Relaxed point defects in Zn2Ti3O8 (P63mc)

Each is one defect in a periodic cell, named by the atoms that it adds and removes. Nearby atoms may have rearranged, and its site needn't be the most stable one. Unless it was free, the lattice is the bulk crystal's, which may come from another functional.

O in place of one Ti atom (O49Ti17Zn12, charge -4), loosely relaxed in r2SCAN:
78
Lattice="-8.8744 -5.1236 0 0 -10.2472 0 -5.9162 0 9.3368" pbc="T T T"
O -7.263 -12.922 0.505
O -8.888 -10.08 0.478
O -2.948 -10.084 0.522
O -7.549 -7.784 0.483
O -1.629 -7.761 0.513
O -5.917 -4.952 0.473
O -4.589 -2.649 0.479
O -1.337 -2.644 0.488
O -5.927 -10.257 0.617
O -4.317 -7.713 0.604
O -8.892 -5.124 0.609
O -2.97 -5.141 0.615
Ti -5.902 -11.93 1.621
Ti -7.38 -9.439 1.649
Ti -4.484 -9.399 1.566
Ti -8.867 -6.808 1.587
Ti -7.43 -4.288 1.614
Ti -4.403 -4.289 1.607
Ti -1.522 -4.277 1.593
Ti -1.457 -9.435 1.673
Ti -2.97 -6.789 1.711
O -7.366 -11.116 2.508
O -4.491 -11.077 2.549
O -7.431 -5.972 2.53
O -2.963 -3.441 2.522
O -8.868 -13.724 2.553
O -10.399 -11.055 2.566
O -5.944 -8.616 2.563
O -8.89 -8.539 2.638
O -10.305 -5.966 2.569
O -4.407 -5.927 2.582
O -2.962 -8.55 2.67
O -5.91 -3.43 2.651
Zn -8.921 -11.978 3.665
Zn -5.965 -6.854 3.668
Zn -2.98 -1.7 3.675
Zn -11.845 -13.652 4.742
Zn -8.92 -8.598 4.743
Zn -5.845 -3.473 4.715
O -8.552 -10.451 4.87
O -10.123 -12.916 4.993
O -10.505 -7.58 5.118
O -7.272 -7.646 5.131
O -4.64 -7.65 5.078
O -11.823 -5.297 5.13
O -6.007 -5.344 5.095
O -3.262 -5.026 5.09
O -7.492 -2.551 5.142
O -4.27 -2.455 5.118
O -5.886 -10.262 5.279
O -8.889 -5.155 5.275
Ti -7.502 -11.073 6.218
Ti -8.97 -3.357 6.229
Ti -11.729 -8.753 6.265
Ti -5.92 -8.614 6.256
Ti -4.261 -6.008 6.264
Ti -10.321 -5.949 6.279
Ti -7.418 -5.901 6.289
Ti -4.52 -0.909 6.314
O -10.224 -9.834 6.645
O -13.392 -14.563 7.242
O -7.373 -9.437 7.226
O -8.892 -6.768 7.234
O -10.317 -4.304 7.245
O -5.884 -1.694 7.245
O -8.685 -12.082 7.341
O -12.046 -12.028 7.282
O -13.235 -9.446 7.251
O -5.985 -6.88 7.309
O -11.849 -6.771 7.314
O -7.414 -4.346 7.257
O -10.513 -9.01 7.826
Zn -11.848 -13.686 8.213
Zn -5.893 -3.452 8.188
Zn -8.693 -8.422 8.297
Zn -8.898 -11.939 9.229
Zn -11.842 -6.842 9.249
Zn -5.897 -6.834 9.251

O in place of one Ti atom (O49Ti17Zn12, charge -1, atomic moments summing to 0.9 μB), loosely relaxed in r2SCAN:
78
Lattice="-8.8744 -5.1236 0 0 -10.2472 0 -5.9162 0 9.3368" pbc="T T T"
O -7.212 -12.908 0.447
O -8.87 -10.08 0.486
O -2.951 -10.069 0.464
O -7.539 -7.791 0.476
O -4.275 -7.797 0.458
O -1.607 -7.759 0.498
O -5.908 -4.986 0.486
O -4.585 -2.664 0.461
O -1.308 -2.666 0.491
O -5.935 -10.245 0.619
O -8.873 -5.126 0.593
O -2.955 -5.131 0.612
Ti -5.929 -11.917 1.628
Ti -7.378 -9.43 1.622
Ti -4.475 -9.411 1.616
Ti -1.429 -9.413 1.626
Ti -8.867 -6.802 1.577
Ti -2.955 -6.791 1.638
Ti -7.433 -4.297 1.618
Ti -4.395 -4.297 1.606
Ti -1.508 -4.282 1.617
O -8.857 -13.703 2.532
O -7.364 -11.107 2.54
O -4.472 -11.085 2.531
O -10.302 -5.953 2.544
O -7.443 -5.955 2.54
O -4.409 -5.973 2.546
O -2.959 -3.447 2.54
O -10.411 -11.071 2.56
O -5.911 -8.595 2.555
O -2.964 -8.553 2.643
O -8.867 -8.537 2.649
O -5.912 -3.426 2.637
Zn -5.966 -6.856 3.591
Zn -2.95 -1.665 3.589
Zn -8.958 -11.909 3.711
Zn -5.96 -3.387 4.632
Zn -11.809 -13.704 4.661
Zn -8.827 -8.544 4.658
O -10.139 -12.895 5.052
O -8.694 -10.392 5.059
O -12.029 -10.135 5.075
O -7.181 -7.605 5.124
O -11.794 -5.351 5.119
O -5.962 -5.287 5.076
O -7.535 -2.48 5.135
O -4.316 -2.439 5.072
O -10.473 -7.67 5.167
O -4.511 -7.589 5.171
O -5.871 -10.216 5.299
O -8.876 -5.178 5.298
Ti -11.936 -8.595 6.036
Ti -4.444 -5.863 6.038
Ti -7.492 -11.058 6.246
Ti -8.963 -3.353 6.245
Ti -5.927 -8.576 6.289
Ti -10.326 -5.953 6.282
Ti -7.475 -5.93 6.358
Ti -4.517 -0.809 6.356
O -13.303 -14.497 7.243
O -13.262 -9.421 7.152
O -7.35 -9.379 7.244
O -8.889 -6.848 7.245
O -7.395 -4.355 7.246
O -10.341 -4.315 7.239
O -5.838 -1.671 7.244
O -11.731 -11.655 7.313
O -10.565 -9.626 7.317
O -11.826 -6.867 7.286
O -5.882 -6.816 7.293
O -8.625 -12.099 7.374
O -10.737 -10.879 7.804
Zn -5.913 -3.426 8.216
Zn -11.8 -13.761 8.325
Zn -8.778 -8.513 8.333
Zn -11.828 -6.868 9.254
Zn -5.883 -6.831 9.268
Zn -8.851 -1.718 9.299

O in place of one Ti atom (O49Ti17Zn12, charge -3, atomic moments summing to 0.9 μB), loosely relaxed in r2SCAN:
78
Lattice="-8.8744 -5.1236 0 0 -10.2472 0 -5.9162 0 9.3368" pbc="T T T"
O -7.244 -12.904 0.503
O -8.872 -10.067 0.467
O -2.94 -10.055 0.5
O -7.537 -7.767 0.467
O -1.596 -7.74 0.541
O -5.91 -4.938 0.477
O -4.575 -2.635 0.483
O -1.324 -2.635 0.485
O -5.903 -10.238 0.602
O -4.282 -7.727 0.554
O -8.881 -5.106 0.608
O -2.956 -5.124 0.613
Ti -5.896 -11.914 1.611
Ti -7.372 -9.427 1.619
Ti -4.474 -9.385 1.613
Ti -8.849 -6.792 1.563
Ti -7.426 -4.274 1.629
Ti -4.397 -4.277 1.601
Ti -1.515 -4.258 1.593
Ti -1.44 -9.427 1.685
Ti -2.957 -6.77 1.697
O -7.354 -11.087 2.514
O -7.426 -5.959 2.529
O -2.95 -3.433 2.53
O -8.858 -13.71 2.566
O -4.476 -11.062 2.551
O -10.394 -11.037 2.569
O -5.93 -8.589 2.552
O -8.87 -8.526 2.626
O -10.294 -5.959 2.567
O -4.406 -5.929 2.563
O -5.902 -3.415 2.65
O -2.956 -8.538 2.673
Zn -8.937 -11.94 3.694
Zn -5.946 -6.827 3.658
Zn -2.965 -1.692 3.659
Zn -11.85 -13.686 4.732
Zn -8.874 -8.568 4.652
Zn -5.893 -3.469 4.697
O -10.142 -12.915 5.014
O -8.629 -10.421 4.957
O -4.633 -7.657 5.09
O -7.253 -7.644 5.128
O -11.819 -5.34 5.128
O -6.026 -5.339 5.098
O -3.301 -5.06 5.061
O -7.52 -2.53 5.131
O -4.285 -2.482 5.115
O -10.496 -7.661 5.154
O -5.899 -10.271 5.274
O -8.903 -5.174 5.291
Ti -11.874 -8.749 6.125
Ti -7.502 -11.106 6.232
Ti -5.966 -8.635 6.24
Ti -9.001 -3.378 6.243
Ti -4.292 -6.067 6.283
Ti -10.313 -5.994 6.309
Ti -7.418 -5.889 6.295
Ti -4.514 -0.871 6.343
O -10.328 -10.012 6.799
O -13.386 -14.556 7.238
O -13.23 -9.455 7.236
O -7.393 -9.441 7.231
O -10.336 -4.329 7.249
O -5.884 -1.702 7.234
O -12.007 -12.012 7.286
O -5.968 -6.885 7.307
O -11.857 -6.776 7.319
O -8.892 -6.809 7.257
O -7.415 -4.346 7.257
O -8.686 -12.102 7.351
O -10.516 -9.034 7.678
Zn -11.847 -13.69 8.233
Zn -5.898 -3.447 8.195
Zn -8.661 -8.428 8.363
Zn -8.879 -11.922 9.243
Zn -11.821 -6.827 9.261
Zn -5.882 -6.822 9.256

O in place of one Ti atom (O49Ti17Zn12, charge +1, atomic moments summing to 0.9 μB), loosely relaxed in r2SCAN:
78
Lattice="-8.8744 -5.1236 0 0 -10.2472 0 -5.9162 0 9.3368" pbc="T T T"
O -7.224 -12.917 0.42
O -8.879 -10.062 0.445
O -2.94 -10.054 0.503
O -7.553 -7.776 0.463
O -1.642 -7.767 0.474
O -4.279 -7.747 0.541
O -5.918 -4.984 0.53
O -4.591 -2.673 0.47
O -1.335 -2.651 0.494
O -5.911 -10.247 0.598
O -8.882 -5.11 0.631
O -2.975 -5.128 0.638
Ti -5.923 -11.917 1.584
Ti -7.371 -9.419 1.613
Ti -4.471 -9.423 1.637
Ti -8.886 -6.8 1.586
Ti -1.51 -4.289 1.607
Ti -1.449 -9.426 1.674
Ti -2.982 -6.783 1.679
Ti -7.432 -4.298 1.653
Ti -4.398 -4.274 1.659
O -7.373 -11.099 2.511
O -4.478 -11.095 2.537
O -8.875 -13.668 2.568
O -10.369 -11.079 2.551
O -5.927 -8.603 2.559
O -8.865 -8.538 2.638
O -10.316 -5.96 2.569
O -7.446 -5.953 2.561
O -4.388 -5.939 2.623
O -2.95 -3.473 2.579
O -2.963 -8.547 2.673
O -5.928 -3.401 2.652
Zn -5.95 -6.86 3.583
Zn -2.969 -1.734 3.633
Zn -8.889 -11.912 3.659
Zn -8.844 -8.529 4.63
Zn -5.927 -3.307 4.633
Zn -2.975 -8.541 4.66
O -8.695 -10.395 5.022
O -10.176 -12.824 5.059
O -7.581 -12.71 5.133
O -7.209 -7.569 5.129
O -11.813 -5.308 5.116
O -5.924 -5.226 5.081
O -4.26 -2.477 5.131
O -10.486 -7.638 5.154
O -4.566 -7.56 5.151
O -5.905 -10.245 5.292
O -8.897 -5.129 5.276
O -11.629 -10.526 5.396
Ti -4.666 -5.853 6.223
Ti -10.388 -5.848 6.242
O -10.904 -11.348 6.271
Ti -7.515 -11 6.315
Ti -5.84 -8.632 6.276
Ti -7.57 -6.015 6.276
Ti -4.558 -0.959 6.272
Ti -11.604 -8.563 6.445
Ti -8.813 -3.374 6.384
O -11.767 -11.865 7.132
O -13.319 -14.54 7.213
O -13.201 -9.441 7.186
O -7.345 -9.362 7.232
O -7.396 -4.327 7.203
O -10.333 -4.246 7.227
O -5.913 -1.699 7.227
O -11.817 -6.805 7.328
O -8.903 -6.755 7.26
O -5.896 -6.794 7.311
O -8.7 -12.054 7.393
O -10.354 -9.192 7.45
Zn -5.913 -3.424 8.265
Zn -11.834 -13.837 8.36
Zn -8.811 -8.479 8.365
Zn -8.895 -11.93 9.32
Zn -11.822 -6.852 9.32
Zn -5.914 -6.837 9.333

Zn in place of one O atom (O47Ti18Zn13, charge +2), loosely relaxed in r2SCAN:
78
Lattice="-8.8744 -5.1236 0 0 -10.2472 0 -5.9162 0 9.3368" pbc="T T T"
O -1.362 -2.568 0.44
O -7.232 -12.912 0.493
O -8.908 -10.121 0.515
O -2.971 -10.008 0.475
O -7.612 -7.801 0.469
O -4.388 -7.777 0.45
O -1.623 -7.731 0.511
O -5.915 -4.953 0.509
O -4.582 -2.655 0.512
O -5.934 -10.264 0.644
O -8.872 -5.106 0.644
O -2.938 -5.144 0.585
Ti -1.497 -4.17 1.341
Ti -3.071 -6.875 1.36
Ti -5.942 -11.92 1.615
Ti -7.443 -4.27 1.625
Ti -4.482 -9.474 1.666
Ti -7.369 -9.412 1.697
Ti -1.456 -9.418 1.697
Ti -8.825 -6.762 1.662
Ti -4.437 -4.271 1.674
O -8.889 -13.688 2.582
O -7.382 -11.086 2.581
O -4.469 -11.098 2.573
O -5.931 -8.585 2.576
O -8.909 -8.536 2.627
O -2.986 -8.515 2.632
O -10.324 -5.954 2.571
O -7.417 -5.958 2.575
O -4.322 -5.941 2.604
O -2.928 -3.538 2.598
O -5.905 -3.428 2.681
Zn -2.303 -5.485 3.503
Zn -8.904 -11.945 3.635
Zn -5.881 -6.83 3.642
Zn -2.932 -1.748 3.639
Zn -11.817 -13.677 4.66
Zn -8.847 -8.537 4.655
Zn -5.91 -3.418 4.692
O -7.555 -12.722 5.142
O -11.796 -5.317 5.138
O -10.209 -12.711 5.202
O -8.892 -10.417 5.187
O -5.897 -10.242 5.249
O -10.49 -7.627 5.171
O -7.217 -7.594 5.15
O -4.556 -7.58 5.158
O -5.887 -5.306 5.174
O -4.253 -2.498 5.15
O -11.796 -10.273 5.286
O -8.851 -5.135 5.292
Ti -7.333 -11.08 6.247
Ti -4.452 -0.823 6.249
Ti -11.812 -8.557 6.332
Ti -5.893 -8.591 6.285
Ti -10.298 -5.963 6.308
Ti -7.419 -5.969 6.297
Ti -4.412 -5.979 6.338
Ti -8.849 -3.477 6.29
Ti -10.35 -11.123 6.453
O -13.325 -14.548 7.212
O -13.24 -9.429 7.239
O -7.316 -9.428 7.22
O -8.854 -6.806 7.246
O -10.289 -4.31 7.24
O -7.408 -4.294 7.243
O -5.891 -1.652 7.191
O -11.831 -11.908 7.296
O -10.407 -9.434 7.285
O -11.825 -6.835 7.327
O -5.895 -6.844 7.337
O -8.843 -11.961 7.351
Zn -8.833 -8.598 8.217
Zn -5.86 -3.371 8.203
Zn -11.807 -13.709 8.291
Zn -14.764 -11.985 9.314
Zn -8.933 -11.88 9.331
Zn -11.945 -6.81 9.307

Zn in place of one O atom (O47Ti18Zn13, charge +4), loosely relaxed in r2SCAN:
78
Lattice="-8.8744 -5.1236 0 0 -10.2472 0 -5.9162 0 9.3368" pbc="T T T"
Zn -2.971 -1.736 0.041
O -4.631 -2.656 0.426
O -7.321 -12.908 0.461
O -5.965 -10.259 0.529
O -8.937 -10.093 0.454
O -2.986 -10.1 0.49
O -7.58 -7.766 0.462
O -4.333 -7.771 0.466
O -1.698 -7.775 0.532
O -5.984 -4.938 0.472
O -1.346 -2.672 0.499
O -2.982 -5.143 0.619
O -8.925 -5.132 0.658
Ti -5.979 -11.982 1.417
Ti -7.463 -9.382 1.406
Ti -4.464 -9.406 1.436
Ti -4.45 -4.354 1.524
Ti -1.46 -9.392 1.655
Ti -8.952 -6.787 1.682
Ti -2.977 -6.794 1.706
Ti -7.475 -4.332 1.678
Ti -1.594 -4.242 1.672
O -3.047 -3.46 2.55
O -8.905 -13.704 2.602
O -10.465 -11.053 2.618
O -7.385 -11.098 2.564
O -4.564 -11.079 2.554
O -8.889 -8.578 2.648
O -5.962 -8.64 2.562
O -10.362 -5.963 2.597
O -7.475 -5.973 2.587
O -4.463 -5.946 2.553
O -5.957 -3.398 2.616
O -3.024 -8.558 2.659
Zn -8.956 -11.91 3.534
Zn -5.983 -10.274 3.649
Zn -5.948 -6.898 3.581
Zn -3.026 -1.693 3.585
Zn -5.413 -3.718 4.417
Zn -11.75 -13.706 4.645
Zn -8.809 -8.631 4.645
O -10.046 -12.78 5.14
O -10.461 -7.671 5.147
O -5.843 -5.409 5.095
O -8.68 -10.554 5.197
O -7.199 -7.663 5.182
O -4.533 -7.695 5.225
O -11.867 -5.328 5.192
O -4.244 -2.469 5.165
O -11.795 -10.28 5.279
O -8.927 -5.113 5.264
O -5.964 -10.26 5.464
Ti -10.324 -6.072 6.161
Ti -7.462 -5.954 6.202
Ti -10.383 -11.117 6.27
Ti -11.781 -8.626 6.335
Ti -4.379 -5.961 6.327
Ti -5.805 -8.485 6.378
Ti -4.452 -0.908 6.438
Ti -9.055 -3.557 6.483
Ti -7.417 -10.887 6.658
O -7.399 -4.233 7.067
O -11.767 -11.959 7.203
O -10.318 -9.465 7.207
O -13.245 -9.442 7.237
O -8.834 -6.762 7.188
O -13.363 -14.616 7.319
O -11.803 -6.894 7.337
O -5.893 -6.798 7.334
O -10.349 -4.401 7.327
O -5.968 -1.712 7.25
O -8.85 -12.017 7.356
O -7.309 -9.323 7.454
Zn -11.883 -13.704 8.276
Zn -8.904 -8.409 8.305
Zn -5.985 -3.454 8.256
Zn -6.015 -6.853 9.324
Zn -11.868 -6.807 9.333

Zn in place of one O atom (O47Ti18Zn13, charge +3, atomic moments summing to 0.6 μB), loosely relaxed in r2SCAN:
78
Lattice="-8.8744 -5.1236 0 0 -10.2472 0 -5.9162 0 9.3368" pbc="T T T"
O -4.413 -7.785 0.421
O -1.36 -2.55 0.408
O -7.208 -12.923 0.484
O -8.922 -10.138 0.546
O -2.971 -9.992 0.485
O -7.622 -7.807 0.482
O -1.627 -7.721 0.518
O -5.9 -4.973 0.503
O -4.548 -2.653 0.517
O -2.936 -5.143 0.571
O -5.939 -10.27 0.659
O -8.867 -5.097 0.658
Ti -3.121 -6.897 1.31
Ti -1.501 -4.115 1.303
Ti -4.468 -4.253 1.538
Ti -5.964 -11.915 1.649
Ti -4.495 -9.484 1.692
Ti -7.38 -9.404 1.692
Ti -1.474 -9.417 1.686
Ti -8.81 -6.743 1.687
Ti -7.46 -4.243 1.657
O -8.886 -13.666 2.582
O -7.388 -11.102 2.59
O -4.469 -11.104 2.58
O -5.941 -8.584 2.578
O -8.936 -8.539 2.617
O -2.993 -8.488 2.618
O -4.288 -5.955 2.602
O -10.328 -5.949 2.568
O -7.406 -5.948 2.582
O -2.897 -3.564 2.598
O -5.887 -3.439 2.669
Zn -2.604 -5.33 3.522
Zn -2.923 -1.766 3.641
Zn -8.777 -12.023 3.741
Zn -5.862 -6.826 3.653
Zn -11.808 -13.668 4.658
Zn -8.849 -8.552 4.658
Zn -5.873 -3.444 4.691
O -8.888 -10.442 5.138
O -7.22 -7.594 5.146
O -11.793 -5.314 5.124
O -10.19 -12.705 5.161
O -5.896 -10.247 5.237
O -10.486 -7.631 5.178
O -4.55 -7.578 5.168
O -5.868 -5.317 5.195
O -7.51 -2.507 5.18
O -4.233 -2.514 5.156
O -11.811 -10.268 5.34
O -8.842 -5.132 5.299
Ti -4.444 -0.822 6.219
Ti -7.316 -11.085 6.271
Ti -5.885 -8.595 6.262
Ti -10.294 -5.962 6.286
Ti -7.42 -5.986 6.294
Ti -8.833 -3.485 6.33
Ti -10.343 -11.13 6.418
Ti -11.801 -8.546 6.376
Ti -4.425 -5.984 6.391
O -13.331 -14.557 7.201
O -7.317 -9.435 7.211
O -8.857 -6.803 7.248
O -10.295 -4.303 7.238
O -5.879 -1.644 7.197
O -8.837 -11.959 7.345
O -11.81 -11.915 7.295
O -13.225 -9.432 7.283
O -10.382 -9.447 7.275
O -5.899 -6.86 7.349
O -11.824 -6.824 7.322
O -7.411 -4.307 7.268
Zn -11.838 -13.703 8.248
Zn -8.821 -8.6 8.197
Zn -5.858 -3.364 8.189
Zn -14.757 -11.996 9.319
Zn -8.929 -11.843 9.312
Zn -11.976 -6.82 9.278

Zn in place of one Ti atom (O48Ti17Zn13, charge -1, atomic moments summing to 0.9 μB), loosely relaxed in r2SCAN:
78
Lattice="-8.8744 -5.1236 0 0 -10.2472 0 -5.9162 0 9.3368" pbc="T T T"
Zn -2.958 -1.709 0.003
O -7.254 -12.897 0.496
O -8.877 -10.073 0.49
O -2.97 -10.069 0.494
O -7.551 -7.774 0.496
O -4.297 -7.778 0.488
O -1.649 -7.78 0.474
O -5.927 -4.936 0.475
O -1.317 -2.657 0.498
O -4.602 -2.644 0.491
O -5.929 -10.251 0.626
O -8.882 -5.12 0.619
O -2.964 -5.122 0.607
Ti -5.924 -11.915 1.634
Ti -7.369 -9.412 1.629
Ti -4.481 -9.407 1.637
Ti -1.453 -9.411 1.622
Ti -8.88 -6.791 1.634
Ti -2.966 -6.785 1.623
Ti -7.434 -4.286 1.628
Ti -4.406 -4.291 1.615
Ti -1.522 -4.289 1.631
O -4.41 -5.957 2.546
O -8.885 -13.698 2.563
O -10.399 -11.084 2.556
O -7.367 -11.081 2.574
O -4.484 -11.077 2.563
O -5.925 -8.584 2.566
O -10.324 -5.952 2.559
O -7.438 -5.953 2.56
O -2.966 -3.457 2.551
O -8.882 -8.544 2.669
O -2.965 -8.535 2.663
O -5.92 -3.422 2.662
Zn -5.931 -6.832 3.644
Zn -2.967 -1.698 3.639
Zn -8.871 -11.957 3.657
Zn -11.819 -13.628 4.693
Zn -8.894 -8.562 4.696
Zn -5.89 -3.432 4.682
O -10.152 -12.758 5.116
O -8.817 -10.444 5.119
O -10.507 -7.569 5.115
O -4.612 -7.612 5.116
O -5.955 -5.318 5.129
O -4.289 -2.43 5.125
O -11.968 -10.169 5.199
O -7.255 -7.618 5.154
O -11.818 -5.275 5.154
O -7.522 -2.487 5.164
O -5.911 -10.257 5.299
O -8.866 -5.124 5.295
Ti -11.809 -8.638 6.247
Zn -10.34 -11.114 6.298
Ti -7.364 -11.105 6.334
Ti -5.913 -8.587 6.285
Ti -10.317 -5.954 6.283
Ti -7.421 -5.963 6.294
Ti -4.349 -5.953 6.27
Ti -8.855 -3.447 6.331
Ti -4.464 -0.849 6.294
O -13.358 -14.532 7.237
O -11.893 -11.951 7.223
O -13.271 -9.413 7.226
O -10.382 -9.357 7.22
O -7.355 -9.428 7.244
O -8.886 -6.791 7.235
O -10.304 -4.285 7.243
O -11.823 -6.812 7.324
O -5.93 -6.845 7.328
O -7.41 -4.327 7.25
O -5.875 -1.671 7.251
O -8.735 -12.036 7.388
Zn -11.838 -13.645 8.262
Zn -8.896 -8.547 8.264
Zn -5.898 -3.429 8.274
Zn -11.839 -6.827 9.301
Zn -5.924 -6.833 9.308

Ti in place of one O atom (O47Ti19Zn12, charge +2), loosely relaxed in r2SCAN:
78
Lattice="-8.8744 -5.1236 0 0 -10.2472 0 -5.9162 0 9.3368" pbc="T T T"
O -2.95 -10.108 0.376
O -4.552 -2.725 0.444
O -7.212 -12.967 0.452
O -8.907 -10.144 0.525
O -7.583 -7.849 0.464
O -5.879 -5.025 0.491
O -1.362 -2.734 0.464
O -5.93 -10.268 0.582
O -4.284 -7.704 0.605
O -1.61 -7.681 0.647
O -8.871 -5.156 0.576
O -2.923 -5.258 0.704
Ti -5.87 -11.939 1.566
Ti -7.39 -9.482 1.61
Ti -4.519 -9.4 1.591
Ti -1.403 -9.44 1.589
Ti -8.88 -6.817 1.587
Ti -7.391 -4.346 1.576
Ti -4.403 -4.305 1.619
Ti -1.499 -4.27 1.649
Ti -2.913 -6.811 2.097
O -4.463 -11.091 2.485
O -5.925 -8.646 2.548
O -10.321 -5.979 2.504
O -7.436 -6.02 2.512
O -2.967 -3.497 2.547
O -8.852 -13.799 2.562
O -7.333 -11.145 2.558
O -5.907 -3.447 2.625
O -8.873 -8.58 2.668
O -2.947 -8.63 2.715
O -4.39 -5.922 2.712
O -10.354 -11.042 2.813
Zn -2.99 -1.723 3.533
Zn -8.792 -12.097 3.566
Zn -5.944 -6.9 3.581
Zn -5.921 -3.407 4.614
Zn -11.833 -13.698 4.736
Zn -8.875 -8.548 4.656
O -10.552 -7.66 5.069
O -7.208 -7.656 5.087
O -4.566 -7.574 5.102
O -11.798 -5.338 5.08
O -5.968 -5.304 5.094
O -4.321 -2.436 5.088
O -10.17 -12.707 5.203
O -7.58 -12.691 5.175
O -11.931 -10.281 5.236
O -5.848 -10.266 5.247
O -8.882 -5.157 5.18
O -8.878 -10.257 5.705
Ti -10.37 -6.067 6.133
Ti -7.387 -6.019 6.145
Ti -10.564 -11.123 6.234
Ti -8.897 -3.618 6.221
Ti -7.2 -11.136 6.254
Ti -11.951 -8.622 6.252
Ti -5.832 -8.611 6.273
Ti -4.476 -5.977 6.291
Ti -4.409 -0.864 6.296
O -8.876 -6.973 7.015
O -13.254 -14.542 7.181
O -13.375 -9.41 7.192
O -10.282 -4.38 7.198
O -7.486 -4.369 7.207
O -11.917 -11.926 7.254
O -11.794 -6.815 7.295
O -5.965 -6.802 7.304
O -5.843 -1.684 7.256
O -10.641 -9.357 7.351
O -7.127 -9.36 7.373
Ti -8.89 -9.736 7.859
Zn -11.789 -13.713 8.265
Zn -5.965 -3.475 8.282
Zn -8.854 -6.789 8.818
Zn -8.868 -1.921 8.88
Zn -14.726 -12.01 9.316
Zn -11.886 -6.909 9.314

Ti in place of one O atom (O47Ti19Zn12, charge +4), loosely relaxed in r2SCAN:
78
Lattice="-8.8744 -5.1236 0 0 -10.2472 0 -5.9162 0 9.3368" pbc="T T T"
Zn -8.873 -12.029 0.01
Zn -5.919 -6.906 0.013
O -2.955 -10.099 0.339
O -4.221 -7.832 0.388
O -1.685 -7.834 0.41
O -7.23 -12.975 0.455
O -8.92 -10.148 0.508
O -7.575 -7.839 0.451
O -5.885 -5.027 0.522
O -4.528 -2.761 0.494
O -1.395 -2.752 0.507
O -5.923 -10.32 0.554
O -8.871 -5.189 0.594
O -2.953 -5.191 0.761
Ti -5.93 -11.981 1.531
Ti -7.361 -9.493 1.566
Ti -4.487 -9.527 1.603
Ti -1.414 -9.499 1.632
Ti -8.89 -6.857 1.561
Ti -7.413 -4.391 1.61
Ti -4.427 -4.287 1.742
Ti -1.482 -4.288 1.745
Ti -2.951 -6.875 1.809
O -8.889 -13.762 2.541
O -7.325 -11.135 2.537
O -4.477 -11.134 2.511
O -5.891 -8.647 2.484
O -10.332 -6.006 2.534
O -10.392 -11.162 2.638
O -2.962 -8.639 2.65
O -7.457 -6.031 2.551
O -4.39 -6.041 2.622
O -8.851 -8.601 2.671
O -2.961 -3.558 2.683
O -5.933 -3.459 2.674
Zn -5.925 -6.946 3.536
Zn -3.003 -1.743 3.531
Zn -8.81 -11.991 3.56
Zn -8.857 -8.66 4.648
Zn -2.989 -8.588 4.645
Zn -5.899 -3.436 4.649
O -10.49 -7.708 5.142
O -7.231 -7.696 5.117
O -11.844 -5.358 5.121
O -5.899 -5.339 5.141
O -10.223 -12.775 5.228
O -8.875 -10.531 5.226
O -4.598 -7.647 5.18
O -8.875 -5.24 5.199
O -7.546 -2.514 5.206
O -4.273 -2.518 5.184
O -11.81 -10.305 5.337
O -5.928 -10.303 5.335
Ti -10.408 -6.075 6.066
Ti -7.337 -6.067 6.063
Ti -8.879 -3.54 6.09
Ti -10.407 -11.123 6.308
Ti -7.35 -11.095 6.301
Ti -11.9 -8.621 6.291
Ti -5.827 -8.622 6.307
Ti -4.381 -6.027 6.387
Ti -4.502 -0.927 6.395
O -10.279 -4.419 7.221
O -7.471 -4.409 7.216
O -13.339 -14.601 7.258
O -11.824 -11.963 7.281
O -13.277 -9.465 7.251
O -10.314 -9.42 7.3
O -7.426 -9.412 7.287
O -11.809 -6.883 7.306
O -8.867 -6.931 7.274
O -5.936 -6.882 7.304
O -5.939 -1.721 7.276
Zn -11.789 -13.762 8.314
Zn -8.87 -5.257 8.3
Zn -5.963 -3.508 8.314
Ti -8.88 -8.628 8.356
Zn -8.876 -12.078 8.848

Ti in place of one O atom (O47Ti19Zn12, charge +6), loosely relaxed in r2SCAN:
78
Lattice="-8.8744 -5.1236 0 0 -10.2472 0 -5.9162 0 9.3368" pbc="T T T"
Zn -2.973 -1.802 0.014
O -2.953 -10.089 0.303
O -4.225 -7.85 0.343
O -1.68 -7.846 0.349
O -7.548 -7.881 0.398
O -7.249 -13.013 0.461
O -5.913 -10.367 0.535
O -8.91 -10.183 0.468
O -8.872 -5.212 0.537
O -5.878 -5.061 0.514
O -4.56 -2.805 0.5
O -1.374 -2.813 0.463
O -2.961 -5.225 0.731
Ti -8.826 -6.891 1.428
Ti -5.913 -12.023 1.525
Ti -7.374 -9.576 1.529
Ti -1.439 -9.58 1.614
Ti -4.514 -9.517 1.593
Ti -7.433 -4.409 1.595
Ti -2.917 -6.911 1.739
Ti -1.495 -4.329 1.736
Ti -4.46 -4.388 1.766
O -8.908 -13.848 2.532
O -7.326 -11.169 2.528
O -4.46 -11.153 2.477
O -5.907 -8.681 2.458
O -10.338 -6.08 2.463
O -7.476 -6.086 2.515
O -10.371 -11.197 2.604
O -2.951 -8.658 2.607
O -8.838 -8.644 2.606
O -4.367 -6.098 2.611
O -2.963 -3.598 2.649
O -5.95 -3.502 2.661
Zn -8.811 -12.108 3.418
Zn -5.925 -6.978 3.473
Zn -3.008 -1.782 3.501
Zn -8.862 -8.078 4.393
Zn -2.968 -8.472 4.585
Zn -5.921 -3.305 4.611
O -10.207 -12.593 5.139
O -7.573 -12.567 5.117
O -10.523 -7.587 5.074
O -7.199 -7.586 5.067
O -4.613 -7.607 5.137
O -11.838 -5.243 5.129
O -5.901 -5.224 5.129
O -4.257 -2.467 5.141
O -8.878 -5.135 5.183
O -11.774 -10.315 5.345
O -5.958 -10.312 5.345
Ti -10.399 -5.986 6.089
Ti -7.337 -5.959 6.073
Ti -8.899 -3.42 6.053
Ti -4.451 -5.957 6.227
Ti -11.867 -8.608 6.256
Ti -5.878 -8.607 6.26
Ti -4.418 -0.82 6.259
Ti -10.539 -11.213 6.533
Ti -7.22 -11.209 6.513
O -13.365 -14.537 7.212
O -13.249 -9.416 7.189
O -10.274 -9.402 7.21
O -7.479 -9.402 7.192
O -5.961 -6.817 7.248
O -10.275 -4.28 7.176
O -7.472 -4.277 7.156
O -8.878 -11.959 7.285
O -11.922 -11.945 7.344
O -11.778 -6.817 7.26
O -8.869 -6.829 7.253
O -5.839 -1.702 7.331
Zn -11.846 -13.792 8.335
Ti -8.868 -8.561 8.334
Zn -8.861 -5.104 8.273
Zn -5.903 -3.568 8.291
Zn -11.834 -6.921 9.281
Zn -5.893 -6.932 9.267
